Relaxed structures from a DFT study of AlCl3 adsorbed on GaN(0001), with three Cl for every four top Ga atoms

They can include metastable forms and reference structures, such as a clean host or a free molecule. Learned potentials proposed many of the starting structures, and made any amorphous part.

A slab (AlCl12Ga48H9N48), relaxed in r2SCAN+rVV10 with the first 57 atoms held:
118
Lattice="11.0056 0 0 -5.5028 9.5311 0 0 0 33" pbc="T T F"
H 1.829 0.009 5
H -0.906 1.589 5
H 1.829 3.167 5
H 7.332 3.187 5
H 4.597 4.766 5
H 7.332 6.345 5
H 1.829 6.364 5
H -0.906 7.943 5
H 1.829 9.522 5
N 7.339 0.003 6.02
N 4.586 1.589 5.954
N 10.085 1.589 6.02
N 1.836 3.18 6.02
N 7.339 3.174 6.02
N -0.917 4.766 5.954
N 4.582 4.766 6.02
N -3.667 6.357 6.02
N 1.836 6.351 6.02
N -0.921 7.943 6.02
N 4.586 7.943 5.954
N -3.667 9.528 6.02
Ga 3.708 0.068 6.603
Ga 0.917 1.589 6.639
Ga 6.341 1.589 6.603
Ga 3.708 3.109 6.603
Ga -1.795 3.245 6.603
Ga 0.838 4.766 6.603
Ga 6.42 4.766 6.639
Ga -1.795 6.286 6.603
Ga 3.708 6.422 6.603
Ga 0.917 7.943 6.639
Ga 6.341 7.943 6.603
Ga 3.708 9.463 6.603
N 3.668 0 8.56
N 9.171 0 8.56
N 0.917 1.589 8.56
N 6.42 1.589 8.56
N -1.834 3.177 8.56
N 3.668 3.177 8.56
N 0.917 4.766 8.56
N 6.42 4.766 8.56
N -1.834 6.354 8.56
N 3.668 6.354 8.56
N -4.586 7.943 8.56
N 0.917 7.943 8.56
Ga 1.834 0 9.198
Ga 7.337 0 9.198
Ga -0.917 1.589 9.198
Ga 4.586 1.589 9.198
Ga 1.834 3.177 9.198
Ga 7.337 3.177 9.198
Ga -0.917 4.766 9.198
Ga 4.586 4.766 9.198
Ga -3.668 6.354 9.198
Ga 1.834 6.354 9.198
Ga -0.917 7.943 9.198
Ga 4.586 7.943 9.198
N 1.842 0 11.148
N 7.312 0.017 11.127
N 4.573 1.578 11.142
N 10.084 1.58 11.142
N 1.828 3.185 11.143
N 7.362 3.198 11.146
N 4.591 4.733 11.146
N -0.902 4.761 11.143
N 1.862 6.368 11.128
N -0.919 7.911 11.129
N 4.584 7.958 11.147
N 7.308 6.366 11.153
Ga 9.136 0.002 11.782
Ga 0.915 1.591 11.775
Ga 6.407 1.624 11.771
Ga -1.805 3.178 11.817
Ga 3.654 3.15 11.818
Ga 0.937 4.795 11.783
Ga 6.418 4.763 11.812
Ga -1.856 6.325 11.774
Ga 3.705 6.345 11.774
Ga 0.918 7.943 11.753
Ga 6.404 7.968 11.824
Ga -1.818 9.501 11.783
N 9.06 0.017 13.727
N 0.912 1.592 13.7
N 6.385 1.673 13.695
N 0.987 4.854 13.728
N -1.883 6.28 13.71
N 3.758 6.338 13.7
N 0.919 7.945 13.677
N -1.794 9.429 13.728
N 3.629 3.108 13.783
N -1.756 3.178 13.781
N 6.417 4.766 13.766
N 6.382 8.004 13.812
Ga 7.217 0.044 14.341
Ga 1.928 6.436 14.336
Ga -0.888 7.829 14.344
Ga 1.87 0.057 14.389
Ga 10.105 1.538 14.392
Ga 1.78 3.183 14.398
Ga 7.379 3.196 14.396
Ga 4.579 4.713 14.406
Ga 7.306 6.368 14.363
Ga 4.564 1.502 14.455
Ga -0.824 4.779 14.462
Ga 4.505 8.005 14.452
Cl 10.489 0.296 16.286
Cl 5.991 0.358 16.256
Cl 2.766 1.059 16.259
Cl 0.458 3.521 16.273
Cl -0.56 6.664 16.267
Cl 2.81 7.358 16.252
Cl 7.797 3.246 16.515
Cl 4.38 4.342 16.531
Cl 6.995 6.767 16.552
Al -3.242 6.569 18.97
Cl -1.849 5.013 19.073
Cl -2.46 8.505 19.108
Cl 5.835 6.226 19.684

A slab (AlCl12Ga48H9N48), relaxed in r2SCAN+rVV10 with the first 57 atoms held:
118
Lattice="11.0056 0 0 -5.5028 9.5311 0 0 0 33" pbc="T T F"
H 1.829 0.009 5
H -0.906 1.589 5
H 1.829 3.167 5
H 7.332 3.187 5
H 4.597 4.766 5
H 7.332 6.345 5
H 1.829 6.364 5
H -0.906 7.943 5
H 1.829 9.522 5
N 7.339 0.003 6.02
N 4.586 1.589 5.954
N 10.085 1.589 6.02
N 1.836 3.18 6.02
N 7.339 3.174 6.02
N -0.917 4.766 5.954
N 4.582 4.766 6.02
N -3.667 6.357 6.02
N 1.836 6.351 6.02
N -0.921 7.943 6.02
N 4.586 7.943 5.954
N -3.667 9.528 6.02
Ga 3.708 0.068 6.603
Ga 0.917 1.589 6.639
Ga 6.341 1.589 6.603
Ga 3.708 3.109 6.603
Ga -1.795 3.245 6.603
Ga 0.838 4.766 6.603
Ga 6.42 4.766 6.639
Ga -1.795 6.286 6.603
Ga 3.708 6.422 6.603
Ga 0.917 7.943 6.639
Ga 6.341 7.943 6.603
Ga 3.708 9.463 6.603
N 3.668 0 8.56
N 9.171 0 8.56
N 0.917 1.589 8.56
N 6.42 1.589 8.56
N -1.834 3.177 8.56
N 3.668 3.177 8.56
N 0.917 4.766 8.56
N 6.42 4.766 8.56
N -1.834 6.354 8.56
N 3.668 6.354 8.56
N -4.586 7.943 8.56
N 0.917 7.943 8.56
Ga 1.834 0 9.198
Ga 7.337 0 9.198
Ga -0.917 1.589 9.198
Ga 4.586 1.589 9.198
Ga 1.834 3.177 9.198
Ga 7.337 3.177 9.198
Ga -0.917 4.766 9.198
Ga 4.586 4.766 9.198
Ga -3.668 6.354 9.198
Ga 1.834 6.354 9.198
Ga -0.917 7.943 9.198
Ga 4.586 7.943 9.198
N 1.843 0.001 11.146
N 7.31 0.017 11.128
N 4.574 1.578 11.143
N 10.083 1.58 11.143
N 1.828 3.185 11.143
N 7.362 3.197 11.148
N 4.59 4.734 11.147
N -0.902 4.761 11.143
N 1.862 6.368 11.13
N -0.918 7.912 11.128
N 4.582 7.958 11.146
N 7.306 6.366 11.15
Ga 9.135 0.003 11.783
Ga 0.915 1.591 11.775
Ga 6.408 1.624 11.776
Ga -1.804 3.179 11.819
Ga 3.653 3.15 11.818
Ga 0.936 4.795 11.786
Ga 6.417 4.762 11.811
Ga -1.857 6.327 11.768
Ga 3.706 6.345 11.777
Ga 0.918 7.942 11.755
Ga 6.402 7.97 11.818
Ga -1.817 9.501 11.782
N 9.06 0.016 13.728
N 0.912 1.59 13.699
N 6.387 1.673 13.703
N 0.986 4.852 13.731
N -1.887 6.285 13.7
N 3.761 6.34 13.705
N 0.918 7.94 13.682
N -1.792 9.428 13.727
N 3.629 3.108 13.784
N -1.752 3.18 13.785
N 6.418 4.765 13.767
N -4.624 8.008 13.8
Ga 7.218 0.041 14.343
Ga 1.93 6.432 14.341
Ga 7.303 6.373 14.345
Ga -0.89 7.825 14.342
Ga 1.871 0.055 14.386
Ga 10.108 1.538 14.395
Ga 1.78 3.182 14.397
Ga 7.384 3.197 14.403
Ga 4.581 4.712 14.409
Ga 4.563 1.502 14.455
Ga -0.826 4.786 14.466
Ga 4.509 8.009 14.458
Cl 5.982 0.334 16.256
Cl 10.482 0.276 16.282
Cl 2.764 1.037 16.261
Cl 0.489 3.489 16.282
Cl -0.58 6.591 16.259
Cl 2.791 7.339 16.263
Cl 7.813 3.25 16.522
Cl 4.392 4.326 16.534
Cl 6.953 6.778 16.53
Al -3.522 6.971 18.993
Cl -2.033 8.442 18.981
Cl 5.533 7.58 19.44
Cl 8.084 5.035 19.476

A slab (AlCl12Ga48H9N48), relaxed in r2SCAN+rVV10 with the first 57 atoms held:
118
Lattice="11.0056 0 0 -5.5028 9.5311 0 0 0 33" pbc="T T F"
H 1.829 0.009 5
H -0.906 1.589 5
H 1.829 3.167 5
H 7.332 3.187 5
H 4.597 4.766 5
H 7.332 6.345 5
H 1.829 6.364 5
H -0.906 7.943 5
H 1.829 9.522 5
N 7.339 0.003 6.02
N 4.586 1.589 5.954
N 10.085 1.589 6.02
N 1.836 3.18 6.02
N 7.339 3.174 6.02
N -0.917 4.766 5.954
N 4.582 4.766 6.02
N -3.667 6.357 6.02
N 1.836 6.351 6.02
N -0.921 7.943 6.02
N 4.586 7.943 5.954
N -3.667 9.528 6.02
Ga 3.708 0.068 6.603
Ga 0.917 1.589 6.639
Ga 6.341 1.589 6.603
Ga 3.708 3.109 6.603
Ga -1.795 3.245 6.603
Ga 0.838 4.766 6.603
Ga 6.42 4.766 6.639
Ga -1.795 6.286 6.603
Ga 3.708 6.422 6.603
Ga 0.917 7.943 6.639
Ga 6.341 7.943 6.603
Ga 3.708 9.463 6.603
N 3.668 0 8.56
N 9.171 0 8.56
N 0.917 1.589 8.56
N 6.42 1.589 8.56
N -1.834 3.177 8.56
N 3.668 3.177 8.56
N 0.917 4.766 8.56
N 6.42 4.766 8.56
N -1.834 6.354 8.56
N 3.668 6.354 8.56
N -4.586 7.943 8.56
N 0.917 7.943 8.56
Ga 1.834 0 9.198
Ga 7.337 0 9.198
Ga -0.917 1.589 9.198
Ga 4.586 1.589 9.198
Ga 1.834 3.177 9.198
Ga 7.337 3.177 9.198
Ga -0.917 4.766 9.198
Ga 4.586 4.766 9.198
Ga -3.668 6.354 9.198
Ga 1.834 6.354 9.198
Ga -0.917 7.943 9.198
Ga 4.586 7.943 9.198
N 1.84 0.003 11.148
N 7.317 0.013 11.129
N 4.583 1.578 11.144
N 10.088 1.583 11.148
N 1.829 3.181 11.148
N 7.368 3.202 11.144
N 4.592 4.726 11.144
N -0.907 4.769 11.144
N 1.855 6.365 11.129
N 7.3 6.369 11.144
N -0.918 7.919 11.129
N 4.578 7.95 11.144
Ga 9.143 0.001 11.781
Ga 0.917 1.589 11.799
Ga 6.424 1.626 11.763
Ga 3.656 3.146 11.82
Ga -1.801 3.183 11.82
Ga 0.932 4.79 11.781
Ga 6.42 4.766 11.815
Ga -1.869 6.339 11.764
Ga 3.699 6.332 11.764
Ga 0.917 7.943 11.758
Ga 6.399 7.969 11.82
Ga -1.821 9.507 11.781
N 9.08 0.009 13.728
N 0.917 1.589 13.729
N 6.431 1.674 13.688
N 0.97 4.84 13.728
N -1.914 6.321 13.689
N 3.737 6.302 13.689
N 0.917 7.943 13.692
N -1.796 9.448 13.728
N 3.642 3.089 13.794
N -1.744 3.198 13.794
N 6.42 4.766 13.758
N 6.357 8.011 13.794
Ga 7.242 0.038 14.34
Ga 1.915 6.418 14.34
Ga -0.902 7.842 14.34
Ga 1.859 0.032 14.415
Ga 4.614 1.499 14.399
Ga 10.104 1.552 14.415
Ga 1.794 3.183 14.415
Ga 7.391 3.218 14.416
Ga 4.593 4.699 14.416
Ga -0.854 4.835 14.399
Ga 7.275 6.381 14.416
Ga 4.494 7.963 14.399
Cl 5.893 0.372 16.224
Cl -0.517 6.507 16.224
Cl 2.877 7.419 16.224
Cl 2.612 0.642 16.407
Cl 10.257 0.592 16.406
Cl 0.888 3.53 16.407
Cl 7.818 3.268 16.534
Cl 4.424 4.303 16.534
Cl 7.017 6.724 16.534
Al 0.914 1.581 19.328
Cl 2.765 2.506 19.459
Cl -0.813 2.721 19.456
Cl -4.713 9.046 19.456

A slab (AlCl12Ga48H9N48), relaxed in r2SCAN+rVV10 with the first 57 atoms held:
118
Lattice="11.0056 0 0 -5.5028 9.5311 0 0 0 33" pbc="T T F"
H 1.829 0.009 5
H -0.906 1.589 5
H 1.829 3.167 5
H 7.332 3.187 5
H 4.597 4.766 5
H 7.332 6.345 5
H 1.829 6.364 5
H -0.906 7.943 5
H 1.829 9.522 5
N 7.339 0.003 6.02
N 4.586 1.589 5.954
N 10.085 1.589 6.02
N 1.836 3.18 6.02
N 7.339 3.174 6.02
N -0.917 4.766 5.954
N 4.582 4.766 6.02
N -3.667 6.357 6.02
N 1.836 6.351 6.02
N -0.921 7.943 6.02
N 4.586 7.943 5.954
N -3.667 9.528 6.02
Ga 3.708 0.068 6.603
Ga 0.917 1.589 6.639
Ga 6.341 1.589 6.603
Ga 3.708 3.109 6.603
Ga -1.795 3.245 6.603
Ga 0.838 4.766 6.603
Ga 6.42 4.766 6.639
Ga -1.795 6.286 6.603
Ga 3.708 6.422 6.603
Ga 0.917 7.943 6.639
Ga 6.341 7.943 6.603
Ga 3.708 9.463 6.603
N 3.668 0 8.56
N 9.171 0 8.56
N 0.917 1.589 8.56
N 6.42 1.589 8.56
N -1.834 3.177 8.56
N 3.668 3.177 8.56
N 0.917 4.766 8.56
N 6.42 4.766 8.56
N -1.834 6.354 8.56
N 3.668 6.354 8.56
N -4.586 7.943 8.56
N 0.917 7.943 8.56
Ga 1.834 0 9.198
Ga 7.337 0 9.198
Ga -0.917 1.589 9.198
Ga 4.586 1.589 9.198
Ga 1.834 3.177 9.198
Ga 7.337 3.177 9.198
Ga -0.917 4.766 9.198
Ga 4.586 4.766 9.198
Ga -3.668 6.354 9.198
Ga 1.834 6.354 9.198
Ga -0.917 7.943 9.198
Ga 4.586 7.943 9.198
N 1.844 0.001 11.143
N 7.311 0.017 11.13
N 4.574 1.577 11.143
N 10.084 1.582 11.149
N 1.828 3.185 11.142
N 4.592 4.733 11.146
N -0.904 4.759 11.147
N 1.862 6.367 11.127
N 7.306 6.366 11.146
N -0.919 7.912 11.128
N 4.582 7.959 11.142
N 7.362 3.196 11.153
Ga 9.136 0.001 11.783
Ga 0.92 1.589 11.776
Ga 6.405 1.621 11.774
Ga -1.804 3.178 11.824
Ga 3.654 3.151 11.817
Ga 0.937 4.795 11.782
Ga 6.42 4.768 11.812
Ga -1.861 6.327 11.773
Ga 3.705 6.347 11.771
Ga 0.917 7.941 11.753
Ga -4.602 7.969 11.818
Ga -1.819 9.499 11.783
N 9.062 0.016 13.729
N 0.922 1.591 13.701
N 6.38 1.667 13.71
N 0.986 4.852 13.728
N -1.893 6.285 13.699
N 3.758 6.341 13.696
N 0.917 7.939 13.678
N -1.794 9.427 13.728
N 3.629 3.108 13.781
N -1.762 3.179 13.814
N 6.422 4.767 13.768
N 6.379 8.011 13.783
Ga 7.223 0.031 14.344
Ga 1.932 6.435 14.341
Ga -0.894 7.821 14.335
Ga 1.866 0.043 14.399
Ga 10.119 1.529 14.391
Ga 1.782 3.187 14.393
Ga 7.364 3.195 14.364
Ga 4.58 4.719 14.397
Ga 7.294 6.386 14.405
Ga 4.55 1.5 14.462
Ga -0.823 4.805 14.453
Ga 4.521 8.004 14.455
Cl 6.041 0.326 16.265
Cl 10.539 0.252 16.259
Cl 2.815 1.012 16.276
Cl 0.519 3.474 16.288
Cl -0.537 6.591 16.251
Cl 2.816 7.341 16.257
Cl 4.412 4.331 16.515
Cl 7.074 6.741 16.531
Cl 7.862 3.257 16.555
Al 7.314 2.649 18.963
Cl 8.548 0.962 19.076
Cl 5.26 2.283 19.082
Cl 8.043 4.461 19.696

A slab (Cl9Ga48H9N48), relaxed in r2SCAN+rVV10 with the first 57 atoms held:
114
Lattice="11.0056 0 0 -5.5028 9.5311 0 0 0 29" pbc="T T F"
H 1.829 0.009 5
H -0.906 1.589 5
H 1.829 3.167 5
H 7.332 3.187 5
H 4.597 4.766 5
H 7.332 6.345 5
H 1.829 6.364 5
H -0.906 7.943 5
H 1.829 9.522 5
N 7.339 0.003 6.02
N 4.586 1.589 5.954
N 10.085 1.589 6.02
N 1.836 3.18 6.02
N 7.339 3.174 6.02
N -0.917 4.766 5.954
N 4.582 4.766 6.02
N -3.667 6.357 6.02
N 1.836 6.351 6.02
N -0.921 7.943 6.02
N 4.586 7.943 5.954
N -3.667 9.528 6.02
Ga 3.708 0.068 6.603
Ga 0.917 1.589 6.639
Ga 6.341 1.589 6.603
Ga 3.708 3.109 6.603
Ga -1.795 3.245 6.603
Ga 0.838 4.766 6.603
Ga 6.42 4.766 6.639
Ga -1.795 6.286 6.603
Ga 3.708 6.422 6.603
Ga 0.917 7.943 6.639
Ga 6.341 7.943 6.603
Ga 3.708 9.463 6.603
N 3.668 0 8.56
N 9.171 0 8.56
N 0.917 1.589 8.56
N 6.42 1.589 8.56
N -1.834 3.177 8.56
N 3.668 3.177 8.56
N 0.917 4.766 8.56
N 6.42 4.766 8.56
N -1.834 6.354 8.56
N 3.668 6.354 8.56
N -4.586 7.943 8.56
N 0.917 7.943 8.56
Ga 1.834 0 9.198
Ga 7.337 0 9.198
Ga -0.917 1.589 9.198
Ga 4.586 1.589 9.198
Ga 1.834 3.177 9.198
Ga 7.337 3.177 9.198
Ga -0.917 4.766 9.198
Ga 4.586 4.766 9.198
Ga -3.668 6.354 9.198
Ga 1.834 6.354 9.198
Ga -0.917 7.943 9.198
Ga 4.586 7.943 9.198
N 1.843 0.001 11.144
N 7.311 0.017 11.129
N 4.576 1.579 11.144
N 10.085 1.58 11.145
N 1.828 3.184 11.145
N 7.364 3.199 11.147
N 4.591 4.732 11.148
N -0.904 4.762 11.144
N 1.862 6.368 11.129
N 7.304 6.366 11.147
N -0.919 7.912 11.128
N 4.582 7.956 11.144
Ga 9.137 0 11.78
Ga 0.917 1.588 11.78
Ga 6.412 1.626 11.774
Ga -1.804 3.179 11.818
Ga 3.654 3.15 11.818
Ga 0.934 4.795 11.78
Ga 6.42 4.765 11.817
Ga -1.863 6.328 11.772
Ga 3.706 6.343 11.774
Ga 0.917 7.942 11.753
Ga 6.404 7.968 11.818
Ga -1.817 9.502 11.779
N 9.064 0.013 13.725
N 0.917 1.588 13.707
N 6.395 1.675 13.703
N 0.981 4.852 13.726
N -1.898 6.29 13.7
N 3.757 6.332 13.703
N 0.917 7.942 13.681
N -1.791 9.432 13.724
N 3.629 3.103 13.788
N -1.75 3.18 13.789
N 6.42 4.765 13.767
N 6.376 8.013 13.788
Ga 7.224 0.04 14.335
Ga 1.926 6.43 14.336
Ga -0.896 7.824 14.333
Ga 1.87 0.042 14.393
Ga 4.571 1.5 14.44
Ga 10.109 1.537 14.394
Ga 1.779 3.186 14.394
Ga 7.385 3.206 14.408
Ga 4.588 4.709 14.408
Ga -0.835 4.799 14.439
Ga 7.288 6.38 14.407
Ga 4.518 8 14.441
Cl 5.993 0.343 16.255
Cl 10.451 0.31 16.295
Cl 2.755 0.938 16.299
Cl 0.563 3.491 16.3
Cl -0.548 6.593 16.252
Cl 2.805 7.337 16.258
Cl 7.836 3.232 16.533
Cl 4.397 4.299 16.532
Cl 7.036 6.748 16.532
